Relaxed structures from a DFT study of dicobalt hexacarbonyl tert-butylacetylene adsorbed on α-cristobalite SiO2(101) with 4.9 single silanols per nm²

They can include metastable forms and reference structures, such as a clean host or a free molecule. Learned potentials proposed many of the starting structures, and made any amorphous part.

A slab (C12Co2H26O70Si32), relaxed in r2SCAN+rVV10 with the first 40 atoms held:
142
Lattice="12.8567 0 0 -2.0524 12.6918 0 0 0 32" pbc="T T F"
H 7.08 2.814 5
H 3.353 5.987 5
H -0.375 9.16 5
H 8.755 12.333 5
H 1.73 0.184 5.474
H 10.859 3.357 5.474
H 7.132 6.53 5.474
H 3.405 9.703 5.474
O 5.86 1.102 6.332
O 2.133 4.275 6.332
O 11.262 7.448 6.332
O 7.535 10.621 6.332
Si 6.589 2.542 6.355
Si 2.862 5.715 6.355
Si -0.866 8.888 6.355
Si 8.264 12.061 6.355
Si 2.254 0.294 6.843
O 9.267 0.518 6.773
Si 11.383 3.467 6.843
O 5.539 3.691 6.773
Si 7.656 6.64 6.843
O 1.812 6.864 6.773
Si 3.929 9.813 6.843
O 10.941 10.037 6.773
O 0 2.816 6.898
O 9.129 5.989 6.898
O 5.402 9.162 6.898
O 1.675 12.335 6.898
Si 5.232 0.017 7.345
O 2.383 1.84 7.29
Si 1.505 3.19 7.345
O 11.512 5.013 7.29
Si 10.634 6.363 7.345
O 7.785 8.186 7.29
Si 6.907 9.536 7.345
O 4.058 11.358 7.29
O 7.806 2.577 7.414
O 4.078 5.75 7.414
O 0.351 8.923 7.414
O 9.48 12.096 7.414
Si 10.78 11.238 7.85
Si 9.105 1.717 7.853
O 10.406 2.675 7.864
Si 5.377 4.89 7.851
O 6.679 5.846 7.865
Si 1.652 8.066 7.853
O 2.953 9.021 7.863
O -0.775 12.194 7.863
O 5.277 0.661 8.818
O 1.507 3.831 8.827
O 10.637 6.989 8.833
O 6.918 10.205 8.814
O 8.917 1.132 9.346
O 5.177 4.305 9.345
O 10.594 10.65 9.342
O 1.472 7.5 9.357
Si 4.585 0.429 10.248
O 5.495 8.51 10.186
O 1.727 11.716 10.222
O 0.038 2.212 10.278
Si 0.845 3.615 10.281
O 9.19 5.359 10.308
Si 9.982 6.771 10.289
Si 6.248 9.947 10.254
O 3.579 1.655 10.541
O -0.137 4.847 10.629
O 8.977 7.991 10.622
O 5.215 11.13 10.628
Si 9.391 1.341 10.882
Si 5.653 4.511 10.877
Si 1.956 7.735 10.886
Si 11.078 10.889 10.87
O 10.86 0.729 11.133
O 7.12 3.896 11.131
O 3.425 7.122 11.142
O -0.312 10.271 11.126
O 9.504 2.909 11.246
O 5.778 6.08 11.241
O 2.077 9.304 11.243
O -1.653 12.46 11.206
Si 4.981 7.484 11.336
O 5.731 0.442 11.39
Si 12.402 1.128 11.386
O 2.021 3.615 11.394
Si 8.664 4.277 11.401
O 11.151 6.807 11.406
O 7.415 9.973 11.375
Si 1.23 10.671 11.364
Si 3.333 2.732 11.725
Si 8.746 9.137 11.745
O 8.334 0.562 11.828
O 4.6 3.741 11.844
Si -0.369 5.974 11.774
O 0.907 6.967 11.849
O 10.021 10.125 11.83
Si 4.998 12.273 11.764
O 5.258 8.177 12.779
O 1.452 11.37 12.82
O -0.25 1.735 12.876
O 8.826 4.89 12.9
O 2.998 1.937 13.105
H 6.179 8.181 13.078
H 3.322 1.031 13.185
H 0.661 1.786 13.196
O -0.711 5.312 13.215
O 8.373 8.476 13.186
H 2.324 11.239 13.219
O 4.627 11.62 13.203
H 9.72 4.91 13.266
H -0.061 4.732 13.622
H 8.955 7.81 13.565
H 5.166 10.919 13.583
H 5.795 5.731 13.684
H 5.636 2.796 14.336
O 1.937 4.38 14.481
O 2.8 8.553 14.521
C 5.537 5.758 14.73
C 2.753 5.029 14.962
C 3.253 7.609 14.974
H 4.191 2.7 15.349
H 7.814 3.733 15.29
C 5.279 2.63 15.355
O 5.811 9.637 15.405
O 8.983 6.654 15.537
H 5.554 1.617 15.658
Co 3.9 6.107 15.708
C 5.951 8.545 15.724
C 5.539 5.017 15.843
C 7.876 6.716 15.827
Co 6.18 6.852 16.208
C 7.427 3.506 16.286
C 5.897 3.645 16.327
H 7.705 2.48 16.539
H 7.9 4.175 17.007
C 3.31 6.087 17.39
C 5.388 3.386 17.743
H 4.299 3.433 17.78
C 6.185 6.838 17.995
H 5.695 2.391 18.072
H 5.789 4.114 18.45
O 2.948 6.07 18.473
O 6.207 6.825 19.136

A slab (C12Co2H26O70Si32), relaxed in r2SCAN+rVV10 with the first 40 atoms held:
142
Lattice="12.8567 0 0 -2.0524 12.6918 0 0 0 32" pbc="T T F"
H 7.08 2.814 5
H 3.353 5.987 5
H -0.375 9.16 5
H 8.755 12.333 5
H 1.73 0.184 5.474
H 10.859 3.357 5.474
H 7.132 6.53 5.474
H 3.405 9.703 5.474
O 5.86 1.102 6.332
O 2.133 4.275 6.332
O 11.262 7.448 6.332
O 7.535 10.621 6.332
Si 6.589 2.542 6.355
Si 2.862 5.715 6.355
Si -0.866 8.888 6.355
Si 8.264 12.061 6.355
Si 2.254 0.294 6.843
O 9.267 0.518 6.773
Si 11.383 3.467 6.843
O 5.539 3.691 6.773
Si 7.656 6.64 6.843
O 1.812 6.864 6.773
Si 3.929 9.813 6.843
O 10.941 10.037 6.773
O 0 2.816 6.898
O 9.129 5.989 6.898
O 5.402 9.162 6.898
O 1.675 12.335 6.898
Si 5.232 0.017 7.345
O 2.383 1.84 7.29
Si 1.505 3.19 7.345
O 11.512 5.013 7.29
Si 10.634 6.363 7.345
O 7.785 8.186 7.29
Si 6.907 9.536 7.345
O 4.058 11.358 7.29
O 7.806 2.577 7.414
O 4.078 5.75 7.414
O 0.351 8.923 7.414
O 9.48 12.096 7.414
Si 9.106 1.719 7.85
O 10.407 2.675 7.863
Si 5.378 4.89 7.852
O 6.678 5.849 7.863
Si 1.65 8.063 7.851
O 2.953 9.019 7.865
Si 10.781 11.239 7.853
O -0.774 12.195 7.863
O 5.244 0.686 8.814
O 1.549 3.834 8.818
O 10.636 7.005 8.827
O 6.911 10.161 8.834
O 8.921 1.13 9.342
O 5.19 4.304 9.346
O 1.45 7.478 9.345
O 10.603 10.675 9.357
O 0.046 2.204 10.225
Si 0.856 3.606 10.249
O 1.757 11.691 10.185
Si 4.57 0.432 10.254
O 9.158 5.392 10.277
Si 9.971 6.792 10.28
O 5.452 8.54 10.308
Si 6.251 9.948 10.288
O -0.148 4.835 10.54
O 3.542 1.621 10.625
O 8.992 8.028 10.625
O 5.252 11.175 10.615
Si 9.402 1.375 10.869
Si 5.662 4.519 10.882
Si 1.922 7.689 10.878
Si 11.082 10.913 10.887
O 10.867 0.758 11.133
O 7.13 3.906 11.139
O 3.388 7.072 11.137
O -0.306 10.297 11.149
O 9.528 2.947 11.198
O 5.775 6.089 11.237
O 2.05 9.26 11.235
O -1.651 12.482 11.241
Si 1.25 10.662 11.336
O 5.734 0.454 11.377
Si 12.41 1.156 11.367
O 2 3.618 11.392
Si 8.672 4.306 11.386
O 11.144 6.789 11.395
Si 4.933 7.454 11.401
O 7.417 9.979 11.41
Si -0.397 5.911 11.725
Si 5.018 12.316 11.743
O 8.341 0.617 11.829
Si 3.322 2.76 11.764
O 4.603 3.745 11.829
O 0.866 6.925 11.844
Si 8.757 9.151 11.773
O 10.029 10.149 11.848
O -0.221 1.853 12.824
O 1.532 11.355 12.777
O 8.884 4.91 12.876
O 5.099 8.062 12.901
O -0.729 5.115 13.106
H 2.453 11.354 13.077
H 0.651 1.721 13.221
O 2.955 2.103 13.202
H -0.4 4.211 13.188
H 9.795 4.955 13.194
O 8.421 8.485 13.214
O 4.652 11.648 13.182
H 5.994 8.086 13.264
H 3.497 1.403 13.578
H 9.075 7.906 13.618
H 5.246 10.994 13.563
H 2.109 8.924 13.679
H 1.95 5.99 14.32
O 11.111 7.601 14.46
O -0.882 11.764 14.565
C 1.855 8.951 14.726
C -0.928 8.238 14.953
C -0.424 10.813 15.003
C 1.591 5.821 15.337
H 0.503 5.896 15.331
H 4.13 6.915 15.279
O 4.198 0.128 15.394
O 5.31 9.828 15.526
H 1.862 4.805 15.636
Co 0.223 9.302 15.713
C 2.285 11.73 15.72
C 1.859 8.205 15.836
C 4.204 9.893 15.821
Co 2.509 10.036 16.206
C 3.742 6.685 16.273
C 2.213 6.829 16.314
H 4.016 5.658 16.521
H 4.217 7.349 16.998
C -0.362 9.266 17.397
C 1.702 6.567 17.728
H 0.612 6.616 17.764
C 2.521 10.018 17.992
H 2.006 5.571 18.056
H 2.102 7.293 18.437
O -0.72 9.242 18.481
O 2.548 10.004 19.133

A slab (C12Co2H26O70Si32), relaxed in r2SCAN+rVV10 with the first 40 atoms held:
142
Lattice="12.8567 0 0 -2.0524 12.6918 0 0 0 32" pbc="T T F"
H 7.08 2.814 5
H 3.353 5.987 5
H -0.375 9.16 5
H 8.755 12.333 5
H 1.73 0.184 5.474
H 10.859 3.357 5.474
H 7.132 6.53 5.474
H 3.405 9.703 5.474
O 5.86 1.102 6.332
O 2.133 4.275 6.332
O 11.262 7.448 6.332
O 7.535 10.621 6.332
Si 6.589 2.542 6.355
Si 2.862 5.715 6.355
Si -0.866 8.888 6.355
Si 8.264 12.061 6.355
Si 2.254 0.294 6.843
O 9.267 0.518 6.773
Si 11.383 3.467 6.843
O 5.539 3.691 6.773
Si 7.656 6.64 6.843
O 1.812 6.864 6.773
Si 3.929 9.813 6.843
O 10.941 10.037 6.773
O 0 2.816 6.898
O 9.129 5.989 6.898
O 5.402 9.162 6.898
O 1.675 12.335 6.898
Si 5.232 0.017 7.345
O 2.383 1.84 7.29
Si 1.505 3.19 7.345
O 11.512 5.013 7.29
Si 10.634 6.363 7.345
O 7.785 8.186 7.29
Si 6.907 9.536 7.345
O 4.058 11.358 7.29
O 7.806 2.577 7.414
O 4.078 5.75 7.414
O 0.351 8.923 7.414
O 9.48 12.096 7.414
Si 1.65 8.064 7.849
Si 9.107 1.72 7.852
O 10.407 2.676 7.863
Si 5.378 4.892 7.852
O 6.679 5.849 7.863
O 2.952 9.02 7.865
Si 10.78 11.236 7.852
O -0.776 12.193 7.864
O 5.239 0.669 8.822
O 1.522 3.825 8.827
O 10.653 7.021 8.815
O 6.919 10.169 8.83
O 1.451 7.474 9.341
O 10.59 10.648 9.346
O 8.929 1.147 9.352
O 5.195 4.316 9.351
O 9.187 5.365 10.224
O 1.727 11.705 10.225
Si 4.562 0.433 10.264
O 0.063 2.19 10.277
Si 0.851 3.604 10.274
Si 9.97 6.782 10.25
O 5.451 8.546 10.278
Si 6.254 9.953 10.281
O 3.556 1.643 10.622
O -0.155 4.829 10.584
O 8.953 7.99 10.582
O 5.258 11.18 10.61
Si 9.405 1.378 10.884
Si 5.672 4.539 10.885
Si 1.931 7.692 10.87
Si 11.062 10.868 10.881
O 7.143 3.933 11.141
O 3.397 7.078 11.126
O -0.324 10.252 11.134
O 10.865 0.754 11.155
O 9.527 2.948 11.238
O 5.788 6.108 11.245
O 2.057 9.265 11.22
O -1.669 12.436 11.23
Si 1.223 10.644 11.348
O 5.724 0.442 11.391
Si 12.416 1.123 11.398
O 2.013 3.633 11.399
Si 8.69 4.32 11.367
O 11.133 6.807 11.374
Si 4.939 7.473 11.387
O 7.416 9.966 11.41
Si -0.406 5.944 11.733
Si 5.016 12.312 11.746
O 8.333 0.621 11.832
Si 3.336 2.778 11.765
O 4.619 3.762 11.836
O 0.877 6.929 11.838
Si 8.738 9.095 11.751
O 10.01 10.092 11.835
O 8.93 5.009 12.825
O 1.462 11.296 12.819
O -0.211 1.745 12.88
O 5.107 8.111 12.872
O -0.807 5.234 13.14
H 2.383 11.353 13.111
H 0.7 1.753 13.205
O 2.978 2.107 13.201
H 9.832 4.94 13.17
O 8.42 8.356 13.165
O 4.663 11.633 13.182
H 8.74 7.454 13.281
H 5.992 8.103 13.258
H -0.19 4.61 13.535
H 3.546 1.429 13.576
H 5.276 10.996 13.56
H -0.482 8.675 13.667
H 2.59 8.918 13.661
O 1.677 5.138 14.642
C -0.782 8.284 14.642
H -0.533 7.223 14.683
H 10.99 8.386 14.732
C 2.366 8.859 14.713
H -0.078 10.967 14.719
C 2.04 6.082 15.183
O 2.339 12.594 15.449
O 5.801 9.992 15.507
C 1.386 8.893 15.623
C -0.462 10.547 15.649
O 5.507 6.763 15.652
H -1.549 10.65 15.653
C 4.409 7.041 15.799
C -0.099 9.06 15.778
C 2.57 11.518 15.771
C 4.711 9.947 15.862
Co 2.689 7.463 16.023
Co 2.98 9.887 16.245
H -0.063 11.12 16.489
C -0.582 8.536 17.129
H -0.422 7.46 17.212
H 11.207 8.731 17.241
C 2.292 7.042 17.714
H -0.058 9.027 17.952
C 2.725 10 18.006
O 2.042 6.766 18.793
O 2.554 10.071 19.133

A slab (C12Co2H26O70Si32), relaxed in r2SCAN+rVV10 with the first 40 atoms held:
142
Lattice="12.8567 0 0 -2.0524 12.6918 0 0 0 32" pbc="T T F"
H 7.08 2.814 5
H 3.353 5.987 5
H -0.375 9.16 5
H 8.755 12.333 5
H 1.73 0.184 5.474
H 10.859 3.357 5.474
H 7.132 6.53 5.474
H 3.405 9.703 5.474
O 5.86 1.102 6.332
O 2.133 4.275 6.332
O 11.262 7.448 6.332
O 7.535 10.621 6.332
Si 6.589 2.542 6.355
Si 2.862 5.715 6.355
Si -0.866 8.888 6.355
Si 8.264 12.061 6.355
Si 2.254 0.294 6.843
O 9.267 0.518 6.773
Si 11.383 3.467 6.843
O 5.539 3.691 6.773
Si 7.656 6.64 6.843
O 1.812 6.864 6.773
Si 3.929 9.813 6.843
O 10.941 10.037 6.773
O 0 2.816 6.898
O 9.129 5.989 6.898
O 5.402 9.162 6.898
O 1.675 12.335 6.898
Si 5.232 0.017 7.345
O 2.383 1.84 7.29
Si 1.505 3.19 7.345
O 11.512 5.013 7.29
Si 10.634 6.363 7.345
O 7.785 8.186 7.29
Si 6.907 9.536 7.345
O 4.058 11.358 7.29
O 7.806 2.577 7.414
O 4.078 5.75 7.414
O 0.351 8.923 7.414
O 9.48 12.096 7.414
Si 1.65 8.064 7.849
Si 9.107 1.72 7.852
O 10.407 2.676 7.863
Si 5.379 4.892 7.852
O 6.679 5.849 7.863
O 2.952 9.02 7.865
Si 10.779 11.236 7.852
O -0.776 12.193 7.864
O 5.24 0.672 8.821
O 1.52 3.825 8.827
O 10.654 7.021 8.815
O 6.918 10.169 8.83
O 1.454 7.474 9.34
O 10.59 10.646 9.345
O 8.931 1.146 9.351
O 5.197 4.314 9.35
O 9.181 5.374 10.226
O 1.721 11.713 10.218
Si 4.56 0.439 10.262
O 0.056 2.199 10.281
Si 0.848 3.61 10.275
Si 9.97 6.787 10.25
O 5.447 8.555 10.285
Si 6.254 9.959 10.283
O 3.557 1.651 10.62
O -0.153 4.839 10.586
O 8.956 7.999 10.58
O 5.261 11.191 10.608
Si 9.405 1.384 10.883
Si 5.672 4.542 10.883
Si 1.932 7.699 10.869
Si 11.062 10.872 10.879
O 7.142 3.935 11.145
O 3.396 7.083 11.131
O -0.324 10.256 11.134
O 10.863 0.757 11.159
O 9.53 2.955 11.23
O 5.789 6.113 11.234
O 2.06 9.274 11.211
O -1.669 12.441 11.22
Si 1.223 10.65 11.342
O 5.72 0.445 11.39
Si 12.414 1.126 11.399
O 2.011 3.637 11.4
Si 8.69 4.324 11.367
O 11.13 6.811 11.377
Si 4.939 7.476 11.389
O 7.416 9.973 11.41
Si -0.405 5.954 11.735
Si 5.016 12.321 11.745
O 8.33 0.634 11.832
Si 3.336 2.784 11.764
O 4.617 3.77 11.836
O 0.875 6.944 11.838
Si 8.739 9.102 11.75
O 10.01 10.1 11.837
O 8.931 5.008 12.827
O 1.463 11.303 12.812
O -0.209 1.739 12.883
O 5.109 8.104 12.878
O -0.798 5.247 13.145
H 2.384 11.366 13.101
H 0.702 1.747 13.206
O 2.978 2.114 13.2
H 9.833 4.941 13.172
O 8.42 8.361 13.163
O 4.665 11.644 13.181
H 8.743 7.46 13.28
H 5.996 8.103 13.259
H -0.171 4.64 13.55
H 3.555 1.452 13.59
H 5.289 11.026 13.573
H -0.476 8.693 13.666
H 2.595 8.962 13.68
C -0.786 8.32 14.645
O 1.666 5.202 14.696
H -0.538 7.26 14.707
H 10.985 8.423 14.721
C 2.36 8.916 14.731
H -0.104 11.008 14.687
C 2.033 6.148 15.232
O 2.322 12.661 15.411
C 1.372 8.957 15.632
O 5.786 10.074 15.556
C -0.487 10.599 15.622
H -1.575 10.694 15.623
O 5.501 6.849 15.704
C 4.401 7.122 15.845
C -0.115 9.116 15.774
C 2.549 11.591 15.752
C 4.691 10.03 15.895
Co 2.679 7.538 16.059
Co 2.955 9.967 16.255
H -0.094 11.186 16.455
C -0.604 8.608 17.129
H -0.435 7.535 17.23
H 11.182 8.795 17.23
C 2.281 7.138 17.755
H -0.092 9.116 17.948
C 2.677 10.105 18.012
O 2.031 6.876 18.837
O 2.49 10.195 19.134
